Relaxed crystal structures

MgNi2H3 (I4/mmm), relaxed in r2SCAN:
{"group": "I4/mmm", "cell": {"a": 3.266, "c": 8.699}, "sites": [["Mg", "2a", 0, 0, 0], ["Ni", "4e", 0, 0, 0.3152], ["H", "2b", 0, 0, 0.5], ["H", "4d", 0, 0.5, 0.25]]}

MgNi2H3 (Cmce), relaxed in r2SCAN:
{"group": "Cmce", "cell": {"a": 4.461, "b": 8.764, "c": 4.643}, "sites": [["Mg", "4a", 0, 0, 0], ["Ni", "8f", 0, 0.1847, 0.4483], ["H", "4b", 0.5, 0, 0], ["H", "8e", 0.25, 0.2878, 0.25]]}

CoNi3H4 (Pm-3m), relaxed in r2SCAN:
{"group": "Pm-3m", "cell": {"a": 3.711}, "sites": [["Co", "1a", 0, 0, 0], ["Ni", "3c", 0, 0.5, 0.5], ["H", "1b", 0.5, 0.5, 0.5], ["H", "3d", 0.5, 0, 0]]}

ThNiH3 (Cmcm), relaxed in r2SCAN:
{"group": "Cmcm", "cell": {"a": 3.843, "b": 11.584, "c": 4.674}, "sites": [["Th", "4c", 0, 0.1336, 0.25], ["Ni", "4c", 0, 0.4312, 0.25], ["H", "4c", 0, 0.9267, 0.25], ["H", "8f", 0, 0.3182, 0.4839]]}

HfNiH3 (Pnma), relaxed in r2SCAN:
{"group": "Pnma", "cell": {"a": 6.869, "b": 4.141, "c": 5.374}, "sites": [["Hf", "4c", 0.1884, 0.25, 0.1475], ["Ni", "4c", 0.0296, 0.25, 0.6318], ["H", "4c", 0.3146, 0.25, 0.7574], ["H", "8d", 0.085, -0.0184, 0.8435]]}

HfNiH3 (R-3c), relaxed in r2SCAN:
{"group": "R-3c", "cell": {"a": 4.825, "c": 11.202}, "sites": [["Hf", "6a", 0, 0, 0.25], ["Ni", "6b", 0, 0, 0], ["H", "18e", 0.44, 0, 0.25]]}
